Relaxed point defects in B6O (R-3m)

Each is one defect in a periodic cell, named by the atoms that it adds and removes. Nearby atoms may have rearranged, and its site needn't be the most stable one. Unless it was free, the lattice is the bulk crystal's, which may come from another functional.

One interstitial H atom (B96HO16, charge +1), loosely relaxed in r2SCAN:
113
Lattice="-5.3724 3.1017 8.1865 -5.3724 -3.1017 -8.1865 0 -6.2035 8.1865" pbc="T T T"
O -5.367 -3.108 -6.699
B -6.267 -3.617 -3.427
B -4.485 -3.616 -3.423
B -5.374 -2.077 -3.43
O -5.373 -6.205 -2.597
O -2.688 -1.553 -2.594
O -8.062 -1.542 -2.578
B -5.376 -4.731 -2.367
B -6.786 -2.289 -2.365
B -3.961 -2.283 -2.366
B -6.788 -3.92 -1.722
B -3.964 -3.915 -1.721
B -5.374 -1.472 -1.718
B -5.375 -4.124 -0.664
B -6.263 -2.588 -0.665
B -4.482 -2.586 -0.661
B -6.257 -6.721 0.644
B -4.481 -6.709 0.663
B -5.374 -5.17 0.667
B -8.949 -2.067 0.667
B -7.168 -2.062 0.669
B -3.577 -2.065 0.666
B -1.797 -2.066 0.67
B -8.061 -0.526 0.682
B -2.686 -0.524 0.668
O -8.058 -4.656 1.498
O -2.681 -4.653 1.497
O -5.372 -0.001 1.499
B -5.363 -7.848 1.698
B -6.799 -5.39 1.695
B -3.949 -5.384 1.721
B -8.058 -3.179 1.722
B -2.685 -3.178 1.726
B -9.469 -0.743 1.729
B -6.644 -0.734 1.731
B -4.097 -0.735 1.724
B -1.274 -0.739 1.725
B -6.783 -7.047 2.315
B -3.943 -7.025 2.352
B -5.357 -4.551 2.362
B -9.472 -2.371 2.371
B -6.647 -2.362 2.371
B -4.092 -2.362 2.371
B -1.274 -2.367 2.374
B -8.056 0.074 2.379
B -2.684 0.074 2.37
O -5.371 -3.101 2.603
B -6.202 -5.726 3.337
B -5.342 -7.26 3.396
B -4.451 -5.694 3.414
B -8.056 -2.578 3.423
B -2.686 -2.577 3.43
B -8.948 -1.04 3.433
B -7.166 -1.037 3.436
B -3.575 -1.035 3.43
B -1.795 -1.037 3.431
H -6.635 -6.176 4.43
B -8.975 -5.173 4.778
B -3.58 -5.171 4.764
B -1.8 -5.171 4.763
B -8.063 -3.621 4.752
B -2.689 -3.627 4.757
B -6.261 -0.515 4.762
B -4.481 -0.513 4.765
B -5.373 1.027 4.764
B -7.229 -5.146 4.859
O -5.374 -3.105 5.599
B -2.691 -6.288 5.823
B -9.478 -3.837 5.818
B -4.096 -3.838 5.819
B -1.28 -3.839 5.815
B -5.373 -1.626 5.823
B -6.785 0.814 5.819
B -3.968 0.814 5.826
B -8.096 -6.292 5.882
B -6.633 -3.826 5.853
B -9.493 -5.464 6.489
B -6.654 -5.46 6.537
B -4.099 -5.467 6.469
B -1.284 -5.469 6.466
B -8.056 -3.017 6.464
B -2.687 -3.02 6.461
B -6.783 -0.814 6.464
B -3.963 -0.815 6.471
B -5.377 1.628 6.469
O -5.384 -6.199 6.698
O -8.061 -1.552 6.683
O -2.688 -1.55 6.693
B -2.69 -5.679 7.525
B -8.953 -4.126 7.522
B -7.177 -4.126 7.549
B -3.577 -4.137 7.522
B -1.799 -4.138 7.514
B -5.375 -1.027 7.527
B -6.265 0.513 7.524
B -4.486 0.514 7.529
B -8.073 -5.67 7.556
B -6.261 -3.61 8.863
B -4.483 -3.616 8.857
B -5.37 -2.073 8.858
B -5.371 -4.735 9.915
B -6.778 -2.285 9.917
B -3.964 -2.288 9.915
B -6.777 -3.917 10.562
B -3.961 -3.919 10.559
B -5.369 -1.469 10.563
O -8.054 -4.654 10.779
O -2.676 -4.65 10.782
O -5.372 0 10.788
B -5.37 -4.133 11.62
B -6.26 -2.589 11.619
B -4.481 -2.595 11.619
O -5.383 -3.1 14.889

One interstitial F atom (B228FO38, charge -1), loosely relaxed in r2SCAN:
267
Lattice="0 -12.4069 4.0933 5.3724 0 -12.2798 8.0586 7.7543 8.1865" pbc="T T T"
O 5.382 0.01 -10.769
B 5.379 -4.588 -9.878
O 5.362 -3.105 -9.694
B 7.166 -1.045 -8.853
B 5.417 -7.26 -8.833
B 6.298 -5.71 -8.838
B 6.267 -9.826 -7.514
B 5.387 -8.291 -7.51
B 7.186 -5.171 -7.518
B 4.483 -0.52 -7.53
B 6.263 -0.516 -7.524
B 5.373 1.025 -7.522
O 5.375 -3.105 -6.69
O 8.059 1.553 -6.703
B 5.375 -10.934 -6.454
B 6.787 -8.495 -6.453
B 8.064 -6.282 -6.459
B 4.095 -3.844 -6.466
B 6.651 -3.839 -6.466
B 5.374 -1.632 -6.465
B 6.786 0.817 -6.466
B 9.332 0.806 -6.476
B 8.055 3.032 -6.474
O 10.744 3.091 -5.915
B 9.472 3.847 -5.879
B 6.784 -10.122 -5.808
B 5.375 -7.677 -5.814
B 4.097 -5.469 -5.806
B 6.651 -5.466 -5.82
B 8.061 -3.023 -5.819
B 3.965 -0.817 -5.821
B 6.786 -0.813 -5.819
B 9.334 -0.81 -5.814
B 5.377 1.631 -5.817
O 5.378 -6.204 -5.589
O 2.689 -1.552 -5.598
O 8.06 -1.551 -5.592
B 5.373 -10.33 -4.752
B 4.483 -8.788 -4.754
B 6.258 -8.79 -4.754
B 8.056 -5.675 -4.762
B 3.578 -4.138 -4.756
B 7.169 -4.136 -4.76
B 8.95 -4.136 -4.757
B 5.377 -1.026 -4.758
B 10.744 -1.012 -4.756
B 4.489 0.514 -4.759
B 6.274 0.518 -4.756
B 9.858 0.535 -4.755
B 8.088 3.635 -4.756
F 10.747 3.693 -3.869
B 8.922 -8.252 -3.457
B 11.648 5.8 -3.465
B 3.574 -8.267 -3.425
B 7.154 -8.259 -3.434
B 2.683 -6.726 -3.422
B 8.04 -6.718 -3.443
B 4.481 -3.616 -3.429
B 6.259 -3.617 -3.431
B 9.857 -3.606 -3.432
B 5.372 -2.077 -3.431
B 10.745 -2.062 -3.429
B 3.578 1.036 -3.433
B 7.188 1.043 -3.424
B 8.973 1.044 -3.396
B 8.099 2.586 -3.405
O 5.362 -6.202 -2.594
O 10.745 -6.191 -2.626
O 8.053 -1.557 -2.599
O 2.694 -1.549 -2.6
B 10.745 4.499 -2.581
B 3.965 -11.595 -2.372
B 2.686 -9.383 -2.367
B 4.091 -6.938 -2.365
B 6.64 -6.937 -2.378
B 9.462 -6.928 -2.395
B 5.367 -4.731 -2.37
B 10.745 -4.725 -2.375
B 1.417 -2.285 -2.381
B 3.962 -2.289 -2.372
B 6.78 -2.29 -2.371
B 9.334 -2.282 -2.372
B 12.157 -2.282 -2.372
B 2.687 -0.079 -2.374
B 8.054 -0.088 -2.362
B 6.658 2.362 -2.366
B 12.153 7.037 -2.371
B 9.478 2.319 -2.236
B 12.013 2.318 -2.235
O 10.746 2.951 -1.992
B 9.375 5.369 -1.775
B 12.115 5.37 -1.775
B 4.096 -8.567 -1.72
B 6.655 -8.566 -1.719
B 2.68 -6.123 -1.719
B 8.05 -6.117 -1.745
B 1.401 -3.913 -1.72
B 3.958 -3.917 -1.724
B 6.78 -3.915 -1.726
B 9.335 -3.911 -1.728
B 12.155 -3.91 -1.729
B 5.369 -1.476 -1.727
B 10.745 -1.469 -1.719
B 4.094 0.734 -1.729
B 6.637 0.727 -1.725
B 9.443 0.699 -1.672
B 12.047 0.698 -1.672
B 8.054 3.167 -1.691
O 5.373 -9.302 -1.497
O 2.681 -4.65 -1.497
O 8.056 -4.644 -1.508
O 5.361 -0.007 -1.511
O 8.068 4.65 -1.508
O 10.745 -0.012 -1.449
B 2.682 -8.779 -0.661
B 1.785 -7.236 -0.659
B 3.571 -7.238 -0.66
B 7.177 -7.233 -0.677
B 8.954 -7.199 -0.691
B 5.37 -4.13 -0.665
B 10.745 -4.107 -0.668
B 0.881 -2.581 -0.677
B 4.48 -2.59 -0.666
B 6.259 -2.589 -0.663
B 9.852 -2.581 -0.668
B 11.638 -2.581 -0.668
B 2.685 0.521 -0.667
B 7.135 2.044 -0.653
B 3.577 2.06 -0.667
B 10.745 5.177 -0.684
B 11.628 6.712 -0.673
B 8.015 0.494 -0.646
B 8.885 2.016 -0.6
B 12.606 2.016 -0.6
B 9.843 -6.607 0.628
B 10.746 4.123 0.65
B 1.8 -11.371 0.658
B 2.69 -9.831 0.662
B 0.871 -6.711 0.672
B 4.488 -6.719 0.661
B 6.271 -6.716 0.658
B 5.374 -5.178 0.663
B 10.745 -5.102 0.68
B 1.788 -2.065 0.658
B 3.57 -2.068 0.662
B 7.163 -2.073 0.672
B 8.945 -2.067 0.669
B 12.543 -2.067 0.669
B 2.683 -0.526 0.663
B 8.042 -0.537 0.677
B 4.475 2.585 0.664
B 6.246 2.58 0.667
B 9.847 2.57 0.682
B 11.643 2.569 0.682
O 5.378 -9.309 1.494
O 2.684 -4.659 1.494
O 8.05 -4.643 1.509
O 5.368 -0.006 1.5
O 10.743 -0.005 1.51
O 8.059 4.646 1.498
B 1.28 -10.044 1.72
B 4.103 -10.044 1.72
B 5.383 -7.835 1.717
B 1.403 -5.392 1.729
B 3.961 -5.392 1.721
B 6.786 -5.389 1.724
B 9.338 -5.371 1.721
B 2.678 -3.185 1.718
B 8.055 -3.181 1.731
B 1.272 -0.738 1.725
B 4.093 -0.742 1.724
B 6.641 -0.744 1.733
B 9.464 -0.737 1.729
B 12.022 -0.737 1.727
B 5.365 1.468 1.725
B 10.745 1.468 1.74
B 6.782 3.911 1.719
B 9.34 3.91 1.722
B 1.276 -11.67 2.364
B 2.693 -9.231 2.365
B 1.424 -7.027 2.37
B 3.971 -7.023 2.363
B 6.798 -7.023 2.364
B 5.371 -4.58 2.368
B 10.745 -4.557 2.385
B 1.261 -2.373 2.364
B 4.09 -2.373 2.366
B 6.643 -2.371 2.375
B 9.468 -2.362 2.377
B 12.019 -2.361 2.377
B 2.685 0.072 2.371
B 8.052 0.076 2.375
B 3.959 2.284 2.37
B 6.779 2.283 2.367
B 9.336 2.286 2.381
B 10.748 4.726 2.36
B 9.474 6.938 2.359
O 2.701 -7.762 2.581
O 5.367 -3.107 2.598
O 10.743 -3.082 2.622
O 2.685 1.545 2.601
O 8.054 1.548 2.598
B 1.798 -10.344 3.428
B 5.379 -7.236 3.423
B 4.486 -5.696 3.427
B 6.265 -5.694 3.426
B 9.863 -5.695 3.418
B 2.679 -2.587 3.423
B 8.056 -2.579 3.432
B 3.572 -1.05 3.427
B 7.165 -1.045 3.432
B 8.943 -1.036 3.434
B 5.37 2.067 3.426
B 10.746 2.076 3.441
B 4.479 3.614 3.423
B 6.265 3.613 3.422
B 9.863 3.617 3.43
B 8.952 -5.172 4.746
B 5.371 0.992 4.735
B 7.194 4.154 4.727
B 8.077 5.687 4.74
B 5.37 -8.282 4.752
B 3.586 -5.169 4.761
B 7.171 -5.17 4.753
B 2.691 -3.628 4.756
B 8.06 -3.629 4.755
B 4.48 -0.535 4.754
B 6.261 -0.533 4.758
B 9.853 -0.514 4.76
B 8.964 4.147 4.751
O 2.687 -7.755 5.595
O 5.376 -3.105 5.6
O 10.748 -3.101 5.593
O 8.058 1.552 5.578
B 3.962 -8.493 5.815
B 8.063 -6.286 5.81
B 4.101 -3.839 5.819
B 6.652 -3.842 5.816
B 9.472 -3.84 5.81
B 5.372 -1.632 5.823
B 6.784 0.807 5.805
B 9.329 0.817 5.818
B 8.061 3.032 5.804
B 6.656 5.478 5.789
B 5.372 1.629 6.406
B 6.645 3.847 6.4
B 8.067 6.29 6.44
B 5.374 -7.681 6.458
B 4.101 -5.467 6.466
B 6.653 -5.47 6.46
B 8.061 -3.024 6.459
B 6.782 -0.81 6.467
B 9.331 -0.814 6.465
O 5.376 -6.207 6.686
O 8.057 -1.552 6.688
B 8.068 -5.677 7.512
B 7.173 -4.139 7.52
B 8.953 -4.138 7.516
B 6.259 0.535 7.525
B 8.029 3.635 7.523
B 7.163 5.209 7.494
B 6.263 -3.607 8.847
B 7.145 1.044 8.883
B 8.019 2.587 8.875
O 8.066 -1.557 9.68
B 8.064 -0.088 9.919
O 8.06 -4.644 10.769

One interstitial F atom (B228FO38, charge +1), loosely relaxed in r2SCAN:
267
Lattice="0 -12.4069 4.0933 5.3724 0 -12.2798 8.0586 7.7543 8.1865" pbc="T T T"
O 5.334 -0.006 -10.761
B 5.353 -4.563 -9.929
O 5.327 -3.087 -9.682
B 5.363 -7.227 -8.858
B 6.252 -5.681 -8.86
B 7.153 -1.037 -8.856
B 6.253 -9.826 -7.522
B 5.366 -8.278 -7.524
B 7.16 -5.163 -7.523
B 4.484 -0.497 -7.481
B 6.26 -0.509 -7.517
B 5.375 1.036 -7.509
O 5.376 -3.097 -6.685
O 8.066 1.555 -6.684
B 5.36 -10.929 -6.451
B 6.782 -8.493 -6.466
B 8.055 -6.285 -6.464
B 4.107 -3.839 -6.458
B 6.649 -3.837 -6.456
B 6.789 0.818 -6.458
B 9.337 0.814 -6.468
B 8.074 3.024 -6.451
B 5.377 -1.626 -6.449
B 6.781 -10.122 -5.816
B 5.377 -7.677 -5.816
B 4.108 -5.474 -5.827
B 6.65 -5.469 -5.813
B 8.061 -3.023 -5.813
B 3.966 -0.812 -5.793
B 6.789 -0.812 -5.812
B 9.334 -0.813 -5.815
B 5.382 1.633 -5.804
B 9.499 3.84 -5.803
O 10.804 3.105 -5.65
O 5.378 -6.207 -5.594
O 2.685 -1.549 -5.588
O 8.061 -1.55 -5.585
B 4.495 -8.788 -4.752
B 6.274 -8.791 -4.755
B 8.065 -5.685 -4.754
B 3.599 -4.15 -4.76
B 7.178 -4.142 -4.754
B 8.955 -4.144 -4.757
B 10.749 -1.027 -4.756
B 6.271 0.516 -4.752
B 9.863 0.525 -4.761
B 5.375 -10.33 -4.749
B 5.383 -1.026 -4.747
B 4.492 0.517 -4.743
B 8.075 3.623 -4.744
F 11.712 5.022 -4.192
B 3.592 -8.281 -3.427
B 7.183 -8.268 -3.421
B 8.966 -8.268 -3.417
B 2.707 -6.746 -3.44
B 8.077 -6.727 -3.417
B 4.509 -3.622 -3.435
B 6.283 -3.619 -3.424
B 9.859 -3.627 -3.423
B 5.395 -2.079 -3.428
B 10.748 -2.079 -3.423
B 3.581 1.044 -3.425
B 7.175 1.041 -3.428
B 8.957 1.049 -3.424
B 8.056 2.587 -3.414
B 11.38 5.793 -3.093
O 5.389 -6.21 -2.592
O 10.788 -6.234 -2.594
O 2.72 -1.551 -2.638
O 8.07 -1.553 -2.589
O 10.716 3.154 -2.546
B 2.696 -9.392 -2.367
B 4.114 -6.952 -2.372
B 6.664 -6.942 -2.361
B 5.393 -4.737 -2.37
B 10.758 -4.749 -2.36
B 1.467 -2.302 -2.444
B 3.987 -2.293 -2.382
B 6.796 -2.289 -2.362
B 9.339 -2.295 -2.363
B 12.157 -2.295 -2.358
B 2.698 -0.079 -2.381
B 8.064 -0.079 -2.368
B 6.639 2.364 -2.367
B 12.002 2.387 -2.382
B 3.967 -11.586 -2.345
B 9.494 -6.946 -2.347
B 9.453 2.376 -2.349
B 12.119 7.071 -2.265
B 10.622 4.588 -2.164
B 1.475 -3.959 -1.811
B 4.108 -8.575 -1.719
B 6.662 -8.57 -1.715
B 2.704 -6.144 -1.741
B 8.074 -6.126 -1.707
B 3.989 -3.923 -1.739
B 6.793 -3.918 -1.715
B 9.338 -3.929 -1.717
B 12.158 -3.934 -1.712
B 5.381 -1.475 -1.724
B 10.747 -1.478 -1.715
B 4.098 0.736 -1.723
B 6.647 0.731 -1.728
B 9.467 0.738 -1.716
B 12.009 0.742 -1.734
B 8.035 3.18 -1.699
B 9.241 5.416 -1.582
B 12.098 5.408 -1.577
O 5.386 -9.304 -1.485
O 2.725 -4.673 -1.545
O 8.066 -4.656 -1.481
O 5.372 -0.003 -1.503
O 10.742 -0.001 -1.496
O 7.996 4.649 -1.406
B 2.689 -8.783 -0.664
B 1.796 -7.241 -0.675
B 3.579 -7.244 -0.667
B 7.175 -7.242 -0.652
B 5.378 -4.131 -0.662
B 0.962 -2.632 -0.741
B 4.481 -2.592 -0.67
B 6.263 -2.589 -0.658
B 9.854 -2.597 -0.655
B 11.636 -2.601 -0.65
B 2.681 0.515 -0.672
B 8.054 0.518 -0.663
B 3.564 2.061 -0.663
B 7.156 2.051 -0.668
B 8.937 2.062 -0.653
B 12.532 2.072 -0.679
B 8.952 -7.236 -0.615
B 10.739 -4.146 -0.642
B 11.599 6.75 -0.578
B 10.689 5.21 -0.543
B 1.776 -2.075 0.649
B 6.246 2.581 0.642
B 1.8 -11.37 0.661
B 2.685 -9.828 0.664
B 0.88 -6.715 0.652
B 4.476 -6.718 0.662
B 6.258 -6.718 0.676
B 5.363 -5.177 0.667
B 3.561 -2.071 0.656
B 7.162 -2.063 0.671
B 8.943 -2.069 0.673
B 12.532 -2.066 0.676
B 2.666 -0.529 0.655
B 8.054 -0.526 0.665
B 4.469 2.585 0.659
B 9.854 2.589 0.666
B 11.635 2.594 0.657
B 10.739 4.128 0.713
B 9.695 -6.668 0.825
B 10.65 -5.118 0.761
O 5.365 -9.304 1.507
O 2.671 -4.652 1.482
O 5.357 -0.006 1.486
O 10.743 -0.002 1.498
O 8.063 4.653 1.5
O 8.012 -4.628 1.561
B 1.27 -10.044 1.72
B 4.091 -10.039 1.73
B 5.354 -7.832 1.729
B 1.397 -5.38 1.709
B 3.945 -5.388 1.717
B 6.75 -5.384 1.746
B 2.666 -3.185 1.718
B 8.036 -3.16 1.746
B 1.253 -0.741 1.718
B 4.081 -0.739 1.715
B 6.637 -0.732 1.722
B 9.463 -0.732 1.726
B 12.019 -0.733 1.73
B 5.361 1.465 1.708
B 10.75 1.469 1.715
B 6.778 3.911 1.684
B 9.337 3.911 1.736
B 9.256 -5.346 1.835
B 6.779 2.277 2.331
B 1.281 -11.679 2.357
B 2.675 -9.228 2.369
B 1.397 -7.012 2.361
B 3.939 -7.016 2.365
B 6.743 -7.014 2.395
B 5.346 -4.569 2.374
B 1.249 -2.364 2.366
B 4.078 -2.367 2.364
B 6.63 -2.354 2.377
B 12.016 -2.354 2.388
B 9.452 -2.348 2.386
B 2.672 0.076 2.362
B 8.052 0.084 2.368
B 3.957 2.284 2.367
B 9.34 2.279 2.363
B 10.758 4.727 2.384
B 9.47 6.951 2.368
B 10.703 -4.528 2.452
O 2.666 -7.754 2.588
O 5.354 -3.096 2.596
O 2.681 1.546 2.59
O 8.057 1.556 2.578
O 10.729 -3.067 2.65
B 1.784 -10.352 3.426
B 5.335 -7.224 3.43
B 4.453 -5.685 3.427
B 6.228 -5.682 3.442
B 2.667 -2.581 3.425
B 8.042 -2.561 3.442
B 3.561 -1.04 3.424
B 7.157 -1.026 3.428
B 8.939 -1.026 3.433
B 5.375 2.066 3.412
B 10.762 2.06 3.42
B 4.492 3.613 3.427
B 6.271 3.597 3.36
B 9.893 3.597 3.405
B 9.824 -5.653 3.507
B 7.232 4.099 4.618
B 5.357 -8.281 4.742
B 5.372 1.018 4.742
B 9 4.122 4.69
B 8.112 5.657 4.663
B 3.563 -5.164 4.758
B 7.153 -5.157 4.763
B 8.926 -5.136 4.792
B 2.679 -3.623 4.759
B 8.044 -3.609 4.771
B 4.473 -0.519 4.753
B 6.251 -0.524 4.752
B 9.872 -0.531 4.752
O 8.085 1.497 5.504
O 2.683 -7.757 5.587
O 5.367 -3.102 5.596
O 10.748 -3.107 5.604
B 6.705 5.421 5.637
B 8.125 2.955 5.683
B 3.955 -8.493 5.815
B 8.054 -6.277 5.811
B 4.094 -3.839 5.816
B 6.639 -3.834 5.829
B 9.464 -3.824 5.831
B 5.367 -1.632 5.817
B 6.792 0.796 5.791
B 9.356 0.787 5.795
B 6.72 3.734 6.239
B 8.118 6.275 6.344
B 5.37 -7.68 6.442
B 5.388 1.621 6.44
B 4.096 -5.471 6.458
B 6.643 -5.467 6.462
B 8.052 -3.018 6.475
B 6.784 -0.82 6.456
B 9.342 -0.823 6.458
O 5.372 -6.209 6.684
O 8.06 -1.548 6.689
B 7.372 5.002 7.171
B 8.153 3.526 7.383
B 8.071 -5.672 7.491
B 7.168 -4.143 7.532
B 8.948 -4.134 7.526
B 6.27 0.514 7.506
B 7.155 1.045 8.838
B 8.047 2.583 8.81
B 6.265 -3.624 8.863
O 8.052 -1.552 9.687
B 8.047 -0.075 9.903
O 8.066 -4.69 10.754

One interstitial F atom (B228FO38, atomic moments summing to 0.7 μB), loosely relaxed in r2SCAN:
267
Lattice="0 -12.4069 4.0933 5.3724 0 -12.2798 8.0586 7.7543 8.1865" pbc="T T T"
O 5.381 0.016 -10.765
B 5.384 -4.586 -9.874
O 5.366 -3.1 -9.687
B 7.17 -1.041 -8.851
B 5.415 -7.257 -8.832
B 6.299 -5.707 -8.838
B 6.268 -9.822 -7.517
B 5.385 -8.288 -7.512
B 7.185 -5.169 -7.517
B 4.488 -0.519 -7.526
B 6.266 -0.513 -7.525
B 5.373 1.028 -7.524
O 5.374 -3.103 -6.691
O 8.059 1.557 -6.702
B 5.378 -10.924 -6.455
B 6.786 -8.492 -6.455
B 8.064 -6.279 -6.459
B 4.1 -3.843 -6.464
B 6.651 -3.837 -6.466
B 5.375 -1.63 -6.463
B 6.787 0.818 -6.466
B 9.331 0.81 -6.474
B 8.052 3.033 -6.477
O 10.744 3.096 -5.867
B 9.467 3.848 -5.884
B 6.787 -10.118 -5.81
B 5.373 -7.676 -5.815
B 4.099 -5.468 -5.807
B 6.651 -5.463 -5.819
B 8.06 -3.02 -5.82
B 3.964 -0.814 -5.819
B 6.787 -0.813 -5.818
B 9.333 -0.808 -5.814
B 5.374 1.631 -5.818
O 5.378 -6.203 -5.591
O 2.689 -1.553 -5.598
O 8.06 -1.549 -5.591
B 5.373 -10.328 -4.753
B 4.481 -8.786 -4.753
B 6.257 -8.788 -4.756
B 8.056 -5.672 -4.763
B 3.579 -4.138 -4.757
B 7.169 -4.133 -4.76
B 8.95 -4.134 -4.76
B 5.376 -1.025 -4.758
B 10.745 -1.012 -4.756
B 4.487 0.515 -4.757
B 6.273 0.519 -4.756
B 9.858 0.536 -4.754
B 8.08 3.638 -4.76
F 10.745 3.842 -3.861
B 8.921 -8.251 -3.46
B 11.703 5.815 -3.473
B 3.572 -8.264 -3.429
B 7.152 -8.257 -3.436
B 2.682 -6.723 -3.423
B 8.04 -6.717 -3.448
B 4.482 -3.611 -3.432
B 6.26 -3.614 -3.433
B 9.855 -3.605 -3.432
B 5.374 -2.073 -3.431
B 10.745 -2.06 -3.428
B 3.578 1.041 -3.435
B 7.188 1.049 -3.424
B 8.975 1.049 -3.399
B 8.097 2.594 -3.405
O 5.359 -6.198 -2.6
O 10.744 -6.193 -2.63
O 8.056 -1.553 -2.595
O 2.694 -1.545 -2.606
B 10.745 4.434 -2.52
B 3.963 -11.592 -2.371
B 2.685 -9.38 -2.368
B 4.09 -6.937 -2.368
B 6.633 -6.934 -2.384
B 9.46 -6.926 -2.403
B 5.367 -4.727 -2.373
B 10.744 -4.727 -2.382
B 1.422 -2.282 -2.388
B 3.963 -2.284 -2.374
B 6.781 -2.287 -2.371
B 9.333 -2.283 -2.37
B 12.157 -2.283 -2.372
B 2.689 -0.075 -2.376
B 8.056 -0.083 -2.362
B 6.653 2.367 -2.364
B 12.167 7.054 -2.349
B 9.464 2.324 -2.237
B 12.025 2.325 -2.236
O 10.744 2.99 -2.005
B 8.043 -6.114 -1.754
B 9.344 5.384 -1.78
B 12.147 5.383 -1.781
B 4.095 -8.565 -1.723
B 6.649 -8.564 -1.724
B 2.68 -6.122 -1.72
B 1.408 -3.912 -1.727
B 3.958 -3.913 -1.727
B 6.779 -3.913 -1.728
B 9.332 -3.913 -1.731
B 12.158 -3.914 -1.734
B 5.37 -1.474 -1.728
B 10.745 -1.472 -1.713
B 4.095 0.737 -1.73
B 6.637 0.731 -1.724
B 9.447 0.703 -1.672
B 12.043 0.703 -1.671
B 8.047 3.169 -1.687
O 5.372 -9.303 -1.501
O 2.683 -4.649 -1.5
O 8.055 -4.646 -1.511
O 5.363 -0.004 -1.512
O 8.065 4.655 -1.501
O 10.745 -0.01 -1.449
B 2.683 -8.777 -0.662
B 1.784 -7.234 -0.658
B 3.571 -7.237 -0.662
B 7.165 -7.23 -0.68
B 8.936 -7.198 -0.703
B 5.369 -4.128 -0.667
B 10.745 -4.122 -0.678
B 0.892 -2.578 -0.683
B 4.479 -2.586 -0.667
B 6.259 -2.587 -0.664
B 9.851 -2.589 -0.663
B 11.638 -2.59 -0.665
B 2.686 0.523 -0.669
B 7.133 2.047 -0.651
B 3.576 2.063 -0.668
B 11.638 6.716 -0.675
B 8.016 0.497 -0.645
B 8.884 2.02 -0.6
B 12.606 2.02 -0.598
B 10.746 5.205 -0.646
B 9.786 -6.592 0.622
B 1.8 -11.367 0.658
B 2.687 -9.826 0.661
B 0.869 -6.706 0.669
B 4.484 -6.714 0.661
B 6.266 -6.713 0.655
B 5.371 -5.173 0.662
B 10.745 -5.129 0.678
B 1.791 -2.062 0.657
B 3.573 -2.064 0.659
B 7.161 -2.068 0.671
B 8.945 -2.065 0.667
B 12.543 -2.065 0.668
B 2.685 -0.521 0.662
B 8.043 -0.534 0.675
B 4.474 2.588 0.664
B 6.245 2.583 0.666
B 9.846 2.571 0.681
B 11.645 2.571 0.68
B 10.746 4.113 0.651
O 5.377 -9.305 1.493
O 2.682 -4.654 1.493
O 8.049 -4.637 1.513
O 5.369 -0.001 1.501
O 10.743 -0.001 1.508
O 8.059 4.649 1.497
B 1.277 -10.041 1.721
B 4.101 -10.04 1.719
B 5.377 -7.832 1.716
B 1.405 -5.388 1.728
B 3.959 -5.388 1.722
B 6.779 -5.387 1.724
B 9.322 -5.353 1.744
B 2.682 -3.181 1.717
B 8.051 -3.17 1.73
B 1.279 -0.735 1.727
B 4.095 -0.738 1.722
B 6.641 -0.738 1.733
B 9.465 -0.735 1.728
B 12.02 -0.734 1.727
B 5.366 1.473 1.726
B 10.745 1.47 1.739
B 6.779 3.913 1.717
B 9.335 3.912 1.724
B 1.278 -11.667 2.363
B 2.69 -9.229 2.365
B 1.422 -7.024 2.369
B 3.967 -7.018 2.363
B 6.788 -7.019 2.364
B 5.368 -4.576 2.369
B 10.744 -4.555 2.385
B 1.271 -2.368 2.366
B 4.094 -2.369 2.364
B 6.641 -2.365 2.375
B 9.466 -2.359 2.375
B 12.021 -2.358 2.376
B 2.688 0.077 2.371
B 8.053 0.077 2.375
B 3.959 2.288 2.37
B 6.779 2.287 2.367
B 9.335 2.287 2.381
B 10.748 4.729 2.362
B 9.473 6.941 2.36
O 2.697 -7.759 2.58
O 5.368 -3.104 2.598
O 10.744 -3.091 2.611
O 2.686 1.549 2.603
O 8.055 1.55 2.596
B 1.797 -10.343 3.428
B 5.374 -7.234 3.423
B 4.483 -5.692 3.429
B 6.261 -5.692 3.426
B 9.853 -5.692 3.417
B 2.684 -2.584 3.423
B 8.055 -2.576 3.431
B 3.575 -1.046 3.426
B 7.165 -1.041 3.435
B 8.943 -1.034 3.434
B 5.37 2.072 3.428
B 10.746 2.076 3.439
B 4.478 3.619 3.423
B 6.263 3.618 3.421
B 9.863 3.618 3.429
B 8.946 -5.174 4.748
B 5.37 0.998 4.737
B 8.964 4.149 4.746
B 7.194 4.155 4.726
B 8.076 5.689 4.734
B 5.368 -8.279 4.751
B 3.585 -5.166 4.759
B 7.167 -5.167 4.753
B 2.69 -3.625 4.754
B 8.059 -3.626 4.752
B 4.48 -0.529 4.755
B 6.261 -0.526 4.757
B 9.851 -0.51 4.761
O 2.685 -7.752 5.596
O 5.375 -3.101 5.599
O 10.747 -3.099 5.589
O 8.056 1.556 5.579
B 3.96 -8.49 5.813
B 8.059 -6.284 5.811
B 4.1 -3.837 5.817
B 6.649 -3.838 5.816
B 9.472 -3.838 5.809
B 5.372 -1.628 5.822
B 6.783 0.811 5.805
B 9.328 0.82 5.819
B 8.064 3.033 5.8
B 6.655 5.481 5.782
B 5.371 1.629 6.411
B 6.649 3.848 6.395
B 8.072 6.292 6.43
B 5.371 -7.677 6.456
B 4.101 -5.465 6.464
B 6.65 -5.467 6.459
B 8.06 -3.022 6.457
B 6.783 -0.809 6.465
B 9.33 -0.811 6.465
O 5.376 -6.204 6.686
O 8.057 -1.551 6.687
B 8.067 -5.675 7.511
B 7.172 -4.136 7.519
B 8.952 -4.136 7.515
B 6.259 0.535 7.524
B 8.036 3.638 7.518
B 7.18 5.21 7.483
B 6.263 -3.607 8.844
B 7.141 1.049 8.882
B 8.019 2.594 8.874
O 8.061 -1.552 9.683
B 8.061 -0.083 9.919
O 8.061 -4.646 10.766
